Relaxed surfaces of Ca4Hf4O11 (Pm)

Miller indices refer to the conventional cell with roughly a = 5.5 Å, b = 8.0 Å, c = 5.7 Å, beta = 90.0°. A slab's termination, or an adsorbate's site, needn't be the most stable one. Unless it was free, the lattice is the bulk crystal's, which may come from another functional.

A (010) slab (16 Ca, 16 Hf and 44 O atoms), relaxed in r2SCAN:
76
Lattice="7.9911 0 0 -0.2172 7.9928 0 0 0 30.944" pbc="T T F"
Ca 3.323 4.349 7.441
O 2.312 6.344 7.518
Ca 3.685 0.157 7.688
O 3.704 2.375 8.715
O 1.493 4.091 8.937
O 5.35 0.137 9.187
Hf 1.562 6.099 9.32
O 7.565 6.497 9.35
Hf 5.644 6.092 9.525
Hf 5.651 2.118 9.6
Hf 1.729 2.219 9.579
O 2.125 0.203 9.742
O 7.689 1.936 9.864
O 3.577 5.855 10.037
O 5.831 4.129 10.09
Ca 7.769 7.946 11.3
O 5.056 1.863 11.449
O 1.997 2.734 11.43
Ca 3.626 7.795 11.402
Ca 7.753 3.983 11.501
O 1.109 5.892 11.51
O 5.799 6.691 11.541
Ca 3.878 4.136 11.579
O 7.681 1.794 12.922
O 2.122 0.171 13.029
O 6.012 4.172 13.11
O 3.595 5.764 13.197
Hf 1.664 2.114 13.477
Hf 5.689 2.143 13.487
Hf 1.551 6.16 13.474
Hf 5.601 6.176 13.524
O 3.665 2.527 13.837
O 1.249 4.122 13.846
O 5.397 0.154 13.948
O 7.569 6.493 14.004
O 6.215 2.39 15.439
Ca 3.331 4.255 15.386
Ca 3.638 0.315 15.488
Ca 7.525 4.312 15.457
O 2.111 6.387 15.505
Ca 7.435 0.259 15.558
O 3.682 2.497 16.94
O 1.293 4.15 16.996
O 5.353 0.125 17.098
O 7.552 6.523 17.107
Hf 1.714 2.179 17.42
Hf 5.655 2.163 17.47
Hf 1.585 6.139 17.457
Hf 5.551 6.111 17.467
O 7.699 1.768 17.747
O 2.125 0.176 17.834
O 6.009 4.168 17.915
O 3.577 5.79 18.022
Ca 7.982 0.14 19.365
O 5.213 1.895 19.434
O 1.912 2.695 19.403
Ca 3.649 7.98 19.443
Ca 7.73 3.799 19.542
O 0.952 5.859 19.495
O 5.884 6.73 19.514
Ca 3.882 3.95 19.644
O 1.944 0.133 20.854
O 7.681 1.858 20.907
O 3.585 5.932 21.08
O 6.012 4.199 21.202
Hf 1.547 6.114 21.344
Hf 1.757 2.096 21.419
Hf 5.615 6.216 21.365
Hf 5.667 2.102 21.624
O 3.679 2.5 21.594
O 1.246 4.133 21.757
O 5.597 0.095 22.007
O 7.591 6.371 22.229
Ca 7.572 4.154 23.256
O 6.416 2.348 23.426
Ca 7.427 0.353 23.503

A (010) slab (8 Ca, 8 Hf and 22 O atoms), relaxed in r2SCAN with the first 13 atoms held:
38
Lattice="5.5749 0 0 0.0033 5.7284 0 0 0 29.3718" pbc="T T F"
O 3.952 1.427 13.074
O 4.527 4.296 13.058
Hf 0.072 2.58 13.484
Hf 2.859 5.46 13.484
O 1.187 0.87 13.9
O 1.74 3.743 13.878
Ca 2.817 2.403 15.472
O 5.107 2.805 15.472
Ca 0.204 5.159 15.472
O 1.187 0.87 17.044
O 1.74 3.743 17.066
Hf 0.072 2.58 17.46
Hf 2.859 5.46 17.46
O 5.152 2.896 7.543
Ca 2.985 2.45 7.572
Ca 0.08 5.098 7.565
O 1.137 0.812 9.065
O 1.803 3.699 9.13
Hf 0.083 2.575 9.446
Hf 2.825 5.459 9.52
O 3.908 1.463 9.836
O 4.549 4.338 9.905
O 0.621 2.342 11.495
Ca 2.904 2.871 11.483
O 2.284 5.227 11.49
Ca 0.007 5.722 11.497
O 3.963 1.417 17.887
O 4.515 4.284 17.912
O 0.651 2.384 19.463
O 2.261 5.26 19.466
Ca 2.981 2.823 19.583
Ca 5.507 5.669 19.594
O 4.07 1.277 21.022
O 4.413 4.14 21.036
Hf 0.173 2.582 21.362
Hf 2.737 5.452 21.367
O 1.175 0.868 21.803
O 1.731 3.733 21.782

A (100) slab (16 Ca, 16 Hf and 44 O atoms), relaxed in r2SCAN with the first 28 atoms held:
76
Lattice="7.962 0 0 0 11.4569 0 0 0 26.1698" pbc="T T F"
Hf 1.993 0.267 11.416
Hf 5.969 0.267 11.416
Ca 3.981 3.324 11.376
Hf 1.993 5.995 11.416
Hf 5.969 5.995 11.416
Ca 3.981 9.052 11.376
Ca 0 2.851 11.47
Ca 0 8.579 11.47
O 1.583 4.299 12.512
O 6.379 4.299 12.512
O 1.583 10.028 12.512
O 6.379 10.028 12.512
O 1.567 1.43 13.085
O 6.395 1.43 13.085
O 1.567 7.159 13.085
O 6.395 7.159 13.085
O 3.981 2.921 13.667
O 3.981 8.649 13.667
Ca 0 0.012 14.145
Ca 0 5.74 14.145
Hf 1.993 3.146 14.207
Hf 5.969 3.146 14.207
Hf 1.993 8.874 14.207
Hf 5.969 8.874 14.207
Ca 3.981 0.567 14.337
Ca 3.981 6.295 14.337
O 0 3.373 14.763
O 0 9.102 14.763
O 1.98 1.241 7.8
O 5.982 6.97 7.8
O 4.067 3.352 8.114
O 3.895 9.08 8.114
Ca 3.906 0.03 8.342
Ca 4.056 5.759 8.342
Ca 0.17 0.096 8.549
Ca 7.792 5.825 8.549
Hf 2.079 2.97 8.652
Hf 5.952 2.956 8.694
O 0.015 3.411 8.749
Hf 2.01 8.685 8.694
Hf 5.883 8.698 8.652
O 7.947 9.139 8.749
O 5.732 4.858 9.72
O 2.23 10.586 9.72
O 2.469 4.811 9.842
O 5.493 10.54 9.842
O 2.265 2.109 10.425
O 5.714 2.127 10.41
O 5.697 7.838 10.425
O 2.248 7.855 10.41
O 7.954 0.536 10.844
O 0.008 6.265 10.844
O 2.302 4.972 15.21
O 5.662 4.973 15.208
O 2.3 10.702 15.208
O 5.66 10.7 15.21
O 2.315 1.957 15.868
O 5.646 1.957 15.867
O 2.316 7.685 15.867
O 5.648 7.685 15.868
Hf 2.05 0.05 16.983
Hf 5.911 0.05 16.984
O 0 0.551 17.009
Hf 2.051 5.778 16.984
Hf 5.912 5.778 16.983
O 0 6.279 17.009
Ca 0 2.953 17.051
Ca 0 8.682 17.051
Ca 3.981 2.906 17.279
Ca 3.981 8.634 17.279
O 3.98 0.525 17.578
O 3.982 6.254 17.578
O 1.924 4.042 17.826
O 6.038 4.042 17.825
O 1.924 9.77 17.825
O 6.038 9.771 17.826
